Relaxed surfaces of TaW2V2Si10 (C2)

Miller indices refer to the conventional cell with roughly a = 40.0 Å, b = 4.6 Å, c = 6.5 Å, beta = 90.0°. A slab's termination, or an adsorbate's site, needn't be the most stable one. Unless it was free, the lattice is the bulk crystal's, which may come from another functional.

A (001) slab (60 Si, 6 Ta, 12 V and 12 W atoms), relaxed in r2SCAN with the first 30 atoms held:
90
Lattice="4.6214 0 0 2.3107 20.0207 0 0 0 25.6935" pbc="T T F"
Si 3.413 8.723 11.75
Si 3.494 11.301 11.745
W 3.472 14.018 11.745
Si 3.522 19.383 11.745
Si 3.409 0.687 11.767
V 1.147 1.997 11.766
Si 3.493 3.339 11.795
Si 1.128 4.58 11.805
Ta 3.465 6.011 11.768
Si 1.205 7.432 11.786
V 5.761 10.011 11.794
Si 5.721 12.583 11.773
Si 5.801 15.4 11.804
Si 3.465 16.692 11.775
W 5.796 18.024 11.792
Ta 4.621 0.004 13.921
Si 2.291 1.326 13.888
Si 4.658 2.746 13.888
V 2.325 4.011 13.926
Si 4.641 5.259 13.937
Si 2.295 6.698 13.937
W 4.609 8.03 13.927
Si 2.299 9.329 13.923
Si 4.609 10.7 13.918
W 2.298 11.999 13.914
Si 4.606 13.331 13.904
Si 2.33 14.77 13.904
V 4.636 16.018 13.916
Si 2.347 17.283 13.953
Si 4.602 18.703 13.953
Si 4.668 13.33 7.312
Si 2.351 1.539 7.355
Si 4.536 2.727 7.383
Si 4.63 5.417 7.41
Si 2.252 6.644 7.396
Si 2.355 9.366 7.408
Si 4.574 10.631 7.404
Si 2.385 14.604 7.358
Si 2.431 17.265 7.427
Si 4.586 18.443 7.417
Ta 2.319 19.98 7.488
V 2.263 4.073 7.641
W 2.298 11.974 7.639
W 4.618 8.037 7.651
V 4.716 15.899 7.656
Si 1.2 0.64 9.615
W 3.468 2 9.636
Si 1.12 3.329 9.628
Si 3.511 4.64 9.588
Si 3.374 7.43 9.616
Si 1.213 8.715 9.65
V 3.446 10.012 9.647
Si 5.695 11.296 9.643
Si 3.551 12.586 9.608
Ta 5.763 14.028 9.617
Si 3.411 15.438 9.599
Si 5.847 16.695 9.614
Si 5.697 19.345 9.592
W 1.17 5.997 9.687
V 3.457 18.034 9.65
W 3.496 2.007 16.017
V 3.452 10.008 16.009
V 3.436 18.056 16.037
Si 1.215 0.624 16.103
Si 1.156 3.351 16.065
Si 3.497 4.63 16.087
W 1.161 6.011 16.088
Si 3.409 7.433 16.11
Si 1.205 8.696 16.093
Si 5.709 11.339 16.094
Si 3.532 12.569 16.062
Ta 5.772 14.024 16.076
Si 3.419 15.487 16.05
Si 5.808 16.682 16.063
Si 5.697 19.384 16.08
W 3.487 14.03 18.02
V 1.171 1.983 18.052
V 5.775 10.031 18.07
W 5.768 18.036 18.073
Ta 3.451 6.011 18.22
Si 3.491 8.825 18.245
Si 3.423 11.279 18.239
Si 3.522 0.732 18.296
Si 3.475 3.193 18.308
Si 1.15 4.6 18.291
Si 1.128 7.43 18.302
Si 3.471 16.78 18.278
Si 3.443 19.313 18.277
Si 5.813 12.684 18.355
Si 5.773 15.315 18.389

A (001) slab (60 Si, 6 Ta, 12 V and 12 W atoms), relaxed in r2SCAN:
90
Lattice="4.6214 0 0 2.3107 20.0207 0 0 0 25.6898" pbc="T T F"
Si 3.392 0.575 7.327
Si 1.12 7.561 7.338
Si 3.401 19.307 7.328
Si 3.277 3.147 7.414
Si 1.284 4.554 7.397
Si 3.552 8.76 7.38
Si 3.456 11.391 7.42
Si 5.866 12.675 7.386
Si 5.723 15.35 7.415
Si 3.526 16.654 7.424
Ta 3.517 5.999 7.464
V 1.012 1.905 7.616
W 3.486 14.032 7.644
V 1.192 10.083 7.652
W 5.784 17.972 7.669
Ta 4.597 0.016 9.603
Si 2.283 1.307 9.572
Si 4.597 2.782 9.587
V 2.31 4.016 9.638
Si 4.65 5.256 9.579
Si 2.316 6.719 9.557
W 4.648 8.041 9.635
Si 2.35 9.321 9.62
Si 4.613 10.72 9.635
Si 4.649 13.294 9.618
Si 2.314 14.783 9.62
Si 4.567 18.711 9.646
W 2.304 11.991 9.674
V 4.651 16.008 9.677
Si 2.359 17.253 9.671
Si 3.501 4.638 11.702
Si 3.418 7.434 11.733
Si 1.195 0.647 11.788
W 3.47 1.997 11.755
Si 1.146 3.328 11.754
W 1.177 6.011 11.762
Si 1.213 8.726 11.787
V 3.468 10.023 11.767
Si 5.722 11.313 11.816
Si 3.534 12.615 11.778
Ta 5.782 14.023 11.806
Si 3.431 15.433 11.764
Si 5.817 16.696 11.771
V 3.449 18.03 11.796
Si 5.703 19.338 11.771
Si 3.393 0.695 13.919
V 1.139 2.003 13.894
Si 3.506 3.337 13.919
Si 1.12 4.6 13.926
Ta 3.471 6.01 13.884
Si 1.223 7.419 13.912
Si 3.412 8.72 13.874
V 1.157 10.01 13.923
Si 3.524 11.307 13.903
W 3.488 14.022 13.928
Si 3.457 16.705 13.935
W 5.78 18.036 13.935
Si 3.506 19.386 13.901
Si 5.729 12.599 13.957
Si 5.812 15.395 13.987
Si 2.256 1.323 16.044
Si 4.669 2.78 16.019
V 2.34 4.025 16.013
W 4.615 8.043 16.016
Si 4.625 5.25 16.07
Si 2.338 6.74 16.072
Si 2.302 9.314 16.055
Si 4.661 10.712 16.07
W 2.337 11.992 16.055
Si 4.627 13.314 16.133
Si 2.339 14.777 16.11
V 4.621 16.017 16.052
Si 2.287 17.252 16.103
Si 4.594 18.726 16.117
Ta 6.908 20.017 16.087
W 3.474 2.062 18.021
W 1.175 6.001 18.046
V 3.503 9.95 18.038
V 3.323 18.128 18.074
Ta 5.828 14.035 18.226
Si 1.215 3.379 18.266
Si 3.413 4.684 18.275
Si 3.555 7.358 18.304
Si 1.145 8.642 18.27
Si 5.863 11.273 18.31
Si 3.594 15.479 18.293
Si 5.588 16.886 18.276
Si 1.09 0.727 18.362
Si 3.431 12.472 18.352
Si 5.703 19.458 18.363

A (20-1) slab (60 Si, 6 Ta, 12 V and 12 W atoms), relaxed in r2SCAN with the first 32 atoms held:
90
Lattice="4.6214 0 0 2.3107 21.0264 0 0 0 27.1703" pbc="T T F"
V 1.147 0.589 11.537
Si 1.184 7.638 11.59
V 4.636 15.246 11.746
V 3.451 8.882 11.938
Si 3.493 1.858 11.975
Si 2.347 16.439 12.169
Si 1.128 3.036 12.365
Si 5.724 10.095 12.375
Si 4.602 17.791 12.604
Si 3.516 11.335 12.735
Ta 3.465 4.41 12.768
Ta 2.31 19.059 12.977
Si 1.205 5.757 13.22
Ta 5.776 12.682 13.187
Si 4.602 20.327 13.351
Si 3.413 6.997 13.58
Si 3.438 14.056 13.59
Si 4.658 0.652 13.786
V 1.14 8.21 14.017
Si 5.803 15.233 13.98
V 2.325 1.846 14.209
Si 3.494 9.453 14.365
V 3.458 16.502 14.418
Si 4.641 3.03 14.602
Si 5.721 10.665 14.784
Si 5.72 17.749 14.818
Si 2.295 4.4 15.043
W 3.472 12.04 15.197
Si 3.522 19.004 15.245
W 4.609 5.671 15.441
W 5.796 20.312 15.616
Si 5.801 13.337 15.676
Si 3.568 9.24 7.585
Si 5.794 17.662 7.725
Si 4.673 2.771 7.757
V 1.27 10.207 8.082
V 2.261 3.835 8.263
Si 3.473 11.561 8.255
V 3.487 18.453 8.404
Si 4.638 5.152 8.478
Si 5.836 12.73 8.613
Si 5.85 19.797 8.641
Si 2.302 6.283 8.805
Si 3.463 21.006 9.039
W 3.459 13.943 9.234
W 4.683 7.618 9.337
Si 5.725 15.248 9.405
W 3.474 1.271 9.525
Si 2.355 8.759 9.642
Si 3.436 16.459 9.742
Si 1.161 2.465 9.889
Si 4.606 10.196 10.136
Si 3.54 3.782 10.288
W 5.781 17.791 10.373
W 2.299 11.394 10.56
Si 3.523 19.12 10.705
W 1.18 5.048 10.816
Si 4.639 12.658 10.898
Si 3.406 6.424 11.125
Si 5.704 20.338 11.089
Si 2.294 14.097 11.351
Si 2.279 6.888 15.828
Si 1.152 0.565 16.071
Si 3.462 14.575 16.087
Si 4.644 8.237 16.257
Si 3.489 1.789 16.422
W 5.817 15.858 16.417
W 2.319 9.465 16.602
Si 3.55 17.114 16.821
W 1.143 3.085 16.872
Si 4.617 10.714 17.043
Si 5.708 18.427 17.268
Si 3.399 4.525 17.472
Si 2.379 12.25 17.579
V 3.433 19.567 17.648
Si 1.114 5.716 17.771
V 3.452 6.979 17.918
V 4.707 13.296 17.858
Si 5.748 20.87 18.174
Si 2.317 14.618 18.411
Si 1.181 1.003 18.536
Si 1.22 8.136 18.543
Si 4.657 15.73 18.731
Ta 3.479 2.434 18.845
Si 3.507 9.298 18.892
Ta 2.336 17.195 19.016
Ta 1.282 10.694 19.196
Si 4.739 18.372 19.486
Si 1.165 3.088 19.64
Si 3.585 11.732 19.638

A (100) slab (60 Si, 6 Ta, 12 V and 12 W atoms), relaxed in r2SCAN with the first 50 atoms held:
90
Lattice="6.4382 0 0 0 9.2428 0 0 0 34.9161" pbc="T T F"
Si 0.005 2.33 12.103
Si 0.005 6.952 12.103
W 4.283 1.136 12.781
V 2.127 3.474 12.776
W 4.283 5.757 12.781
V 2.127 8.096 12.776
Si 0.005 4.585 13.523
Si 0.005 9.207 13.523
Si 2.098 1.129 14.118
Si 4.265 3.467 14.113
Si 2.098 5.75 14.118
Si 4.265 8.089 14.113
V 6.404 2.296 14.789
V 6.404 6.918 14.789
Si 4.292 1.131 15.405
Si 2.086 3.494 15.359
Si 4.292 5.753 15.405
Si 2.086 8.115 15.359
Si 6.392 4.602 16.037
Si 6.392 9.224 16.037
Ta 2.122 1.156 16.79
W 4.233 3.46 16.787
Ta 2.122 5.778 16.79
W 4.233 8.081 16.787
Si 6.391 2.326 17.475
Si 6.391 6.947 17.475
Si 4.26 1.211 18.222
Si 2.104 3.417 18.211
Si 4.26 5.832 18.222
Si 2.104 8.038 18.211
W 6.4 0.013 18.807
W 6.4 4.634 18.807
Si 2.139 1.208 19.501
Si 4.231 3.438 19.504
Si 2.139 5.83 19.501
Si 4.231 8.059 19.504
Si 6.403 2.323 20.107
Si 6.403 6.944 20.107
V 4.279 1.171 20.794
V 2.094 3.482 20.79
V 4.279 5.792 20.794
V 2.094 8.103 20.79
Si 6.408 0.012 21.477
Si 6.408 4.634 21.477
Si 2.142 1.127 22.08
Si 4.234 3.519 22.083
Si 2.142 5.748 22.08
Si 4.234 8.14 22.083
W 6.411 2.323 22.777
W 6.411 6.945 22.777
Si 2.123 3.361 7.639
Si 2.123 7.982 7.639
Si 6.348 4.573 8.045
Si 6.348 9.194 8.045
W 2.059 1.096 8.849
W 2.059 5.717 8.849
V 4.238 3.558 8.861
V 4.238 8.179 8.861
Si 6.384 2.361 9.382
Si 6.384 6.982 9.382
Si 4.314 1.236 9.903
Si 4.314 5.857 9.903
Si 2.114 3.391 10.166
Si 2.114 8.013 10.166
Ta 6.408 0.025 10.793
Ta 6.408 4.646 10.793
Si 2.154 1.213 11.428
Si 4.228 3.409 11.409
Si 2.154 5.834 11.428
Si 4.228 8.03 11.409
Si 4.283 1.102 23.381
Si 2.119 3.499 23.41
Si 4.283 5.723 23.381
Si 2.119 8.121 23.41
Si 6.436 0.019 24.067
Si 6.436 4.64 24.067
W 2.154 1.135 24.764
Ta 4.29 3.494 24.8
W 2.154 5.756 24.764
Ta 4.29 8.115 24.8
Si 0.043 2.259 25.709
Si 0.043 6.88 25.709
Si 4.198 1.168 26.315
Si 2.158 3.625 26.319
Si 4.198 5.79 26.315
Si 2.158 8.246 26.319
V 6.305 4.539 26.61
V 6.305 9.161 26.61
Si 4.342 3.313 27.458
Si 4.342 7.935 27.458

A (201) slab (60 Si, 6 Ta, 12 V and 12 W atoms), relaxed in r2SCAN with the first 33 atoms held:
90
Lattice="4.6214 0 0 2.3107 21.0344 0 0 0 27.2083" pbc="T T F"
Si 3.41 13.666 11.522
W 3.472 20.574 11.523
Ta 4.621 5.924 11.756
W 5.783 12.308 11.988
Si 5.721 19.216 11.989
Si 2.291 4.675 12.191
Si 3.49 10.975 12.355
Si 3.494 17.987 12.354
Si 4.658 3.324 12.626
Si 1.154 9.753 12.778
V 5.761 16.774 12.796
V 2.325 2.108 12.977
Si 3.413 15.534 13.148
W 3.486 8.48 13.169
Si 4.641 0.916 13.349
Si 1.211 7.201 13.63
Si 5.826 14.316 13.578
Si 4.606 20.581 13.789
Si 3.409 5.933 14.015
Ta 3.465 12.958 13.996
W 2.298 19.316 14.206
V 1.147 4.686 14.416
Si 5.749 11.607 14.469
Si 4.609 18.08 14.607
Si 3.493 3.4 14.8
Si 3.493 10.422 14.839
Si 2.299 16.777 15.032
Si 1.128 2.215 15.17
V 1.147 9.136 15.223
W 4.609 15.541 15.433
Ta 3.465 0.864 15.643
Si 3.409 7.89 15.624
Si 2.295 14.276 15.85
Si 5.677 11.999 7.546
Si 4.53 18.337 7.641
Si 3.469 3.593 7.779
Ta 3.355 10.951 7.985
Si 1.142 9.556 8.327
W 2.298 17.331 8.275
V 1.153 2.749 8.416
Si 4.579 16.016 8.507
Si 3.429 1.426 8.662
Si 3.377 8.414 8.682
Si 2.303 14.869 8.859
Si 1.201 0.224 8.979
V 1.133 7.214 9.265
W 4.555 13.586 9.337
Si 3.464 5.959 9.362
Ta 5.801 19.866 9.461
Si 2.258 12.425 9.645
Si 1.216 4.733 9.704
Si 3.537 18.62 9.899
Si 4.628 10.924 10.163
W 3.5 3.375 10.405
Si 5.658 17.334 10.391
V 2.306 9.764 10.576
Si 1.153 2.091 10.736
V 3.424 16.126 10.781
Si 4.621 8.552 10.889
Si 3.493 0.861 11.118
Si 5.807 14.887 11.138
Si 2.319 7.145 11.329
Si 1.181 6.629 16.058
Si 3.539 20.515 16.101
Si 4.605 12.886 16.298
W 3.455 5.333 16.404
Si 5.72 19.32 16.484
V 2.332 11.692 16.61
Si 1.099 4.082 16.843
V 3.496 18.05 16.786
Si 4.658 10.503 16.99
Si 3.489 2.793 17.306
Si 5.87 16.743 17.428
Si 2.224 9.033 17.544
W 1.169 1.535 17.599
Si 3.518 15.551 17.842
Ta 4.533 7.899 17.948
W 5.779 14.207 17.958
Si 3.5 0.185 18.218
Si 2.27 6.502 18.398
Si 3.404 13.029 18.524
Si 3.414 19.98 18.501
Si 4.585 5.374 18.741
V 5.777 18.694 18.788
V 2.332 4.039 18.928
Si 5.772 11.828 18.866
W 3.387 10.51 19.095
Si 3.476 17.76 19.321
Si 4.586 3.016 19.448
Si 1.111 9.56 19.703

A (110) slab (90 Si, 9 Ta, 18 V and 18 W atoms), relaxed in r2SCAN with the first 52 atoms held:
135
Lattice="6.4382 0 0 -0.0131 20.1536 0 0 0 28.5619" pbc="T T F"
Si 2.13 6.712 11.699
Si 4.257 7.999 11.826
Si 6.394 18.048 11.775
V 2.12 9.281 11.93
Si 4.26 10.57 12.041
Si 0.032 0.52 12.078
Si 2.139 11.841 12.185
V 6.431 3.184 12.419
Ta 4.277 13.258 12.404
Si 2.107 14.631 12.587
Si 6.418 5.857 12.698
Si 4.301 15.909 12.737
W 2.117 17.238 12.884
Si 6.429 8.47 13.003
Si 4.272 18.553 12.958
Si 2.14 19.913 13.115
W 4.309 1.057 13.342
W -0.001 11.123 13.308
Si 2.124 2.384 13.502
Si 4.318 3.663 13.647
Si 0.007 13.871 13.658
Ta 2.148 5.042 13.781
Si 4.286 6.471 13.891
Si 2.165 7.741 14.04
Si 6.395 16.366 13.963
V 4.305 9.021 14.226
Ta 6.425 19.094 14.24
Si 2.168 10.293 14.417
Si 0.031 1.66 14.591
Si 4.295 11.576 14.586
W 2.166 12.995 14.706
Si 4.313 14.418 14.837
Si 6.419 4.159 14.863
Si 2.134 15.652 15.006
W 6.426 6.915 15.149
V 4.272 16.981 15.152
Si 2.163 18.319 15.371
Si -0.004 9.567 15.455
Si 4.249 19.591 15.518
V 2.153 0.79 15.609
Si 4.291 2.118 15.77
Si 0.008 12.181 15.754
Si 2.112 3.358 15.886
W 4.259 4.773 16.083
V -0.005 14.847 16.091
Si 2.13 6.182 16.29
Si 4.257 7.469 16.417
Si 6.394 17.518 16.365
V 2.12 8.752 16.521
Si 4.26 10.04 16.632
Si 0.019 20.144 16.669
Si 2.139 11.311 16.776
Si 0.088 1.458 7.622
Si 4.219 10.98 7.712
Si 2.037 12.428 7.687
Ta 4.181 13.684 7.887
V 0.023 3.825 7.998
Si 6.421 6.531 8.016
Si 2.072 15.218 7.983
Si 4.248 16.361 8.149
Si 6.303 9.01 8.31
Si 2.229 0.269 8.395
Si 4.274 19.048 8.406
W 2.169 17.777 8.513
Si 2.191 2.964 8.759
W 6.408 11.647 8.777
W 4.336 1.591 8.861
Si 0.039 14.277 8.899
Si 4.287 4.205 8.956
Ta 2.114 5.581 9.236
Si 4.321 7.008 9.187
Si 6.344 16.955 9.268
Si 2.129 8.255 9.401
Ta 0.033 19.629 9.544
V 4.262 9.548 9.701
Si 2.14 10.797 9.792
Si 0.085 2.261 10.014
Si 4.242 12.088 10.02
W 2.181 13.542 10.169
Si 4.33 14.926 10.206
Si 6.371 4.74 10.254
Si 2.128 16.155 10.407
W -0.004 7.452 10.587
V 4.277 17.496 10.583
Si 0.005 10.077 10.82
Si 2.182 18.849 10.794
Si 4.275 20.141 10.88
V 2.15 1.307 10.995
Si 4.294 2.682 11.139
Si -0.003 12.696 11.134
Si 2.104 3.894 11.244
W 4.247 5.315 11.515
V 6.416 15.363 11.476
V 6.436 2.659 17.027
Ta 4.273 12.713 16.999
Si 2.107 14.108 17.19
Si 6.403 5.328 17.32
Si 4.311 15.346 17.369
W 2.139 16.723 17.48
Si 6.432 7.967 17.633
Si 4.293 18.036 17.594
Si 2.147 19.374 17.697
W 4.302 0.528 17.902
W 6.396 10.608 17.875
Si 2.11 1.865 18.113
Si 4.343 3.125 18.245
Si 6.428 13.301 18.241
Ta 2.155 4.51 18.387
Si 4.278 5.952 18.489
Si 0.024 15.776 18.509
Si 2.156 7.225 18.576
V 4.27 8.483 18.843
Ta 0.02 18.538 18.946
Si 2.129 9.872 19.072
W 2.19 12.465 19.15
Si 6.416 1.054 19.288
Si 4.315 11.03 19.323
Si 4.308 13.854 19.54
Si 0 3.744 19.626
V 4.335 16.447 19.632
W 0.007 6.41 19.699
Si 2.212 15.065 19.706
V 2.2 0.261 19.998
Si 2.262 17.753 20.001
Si 4.268 19.171 20.117
Si 6.412 9.079 20.163
Si 4.27 1.661 20.368
Si 0.125 11.651 20.376
Si 2.113 2.776 20.495
W 4.149 4.297 20.467
V 0.062 14.223 20.509
Si 2.15 5.74 20.847
V 2.236 8.21 20.833
Si 0.083 16.581 20.839
Si 4.3 6.959 20.991
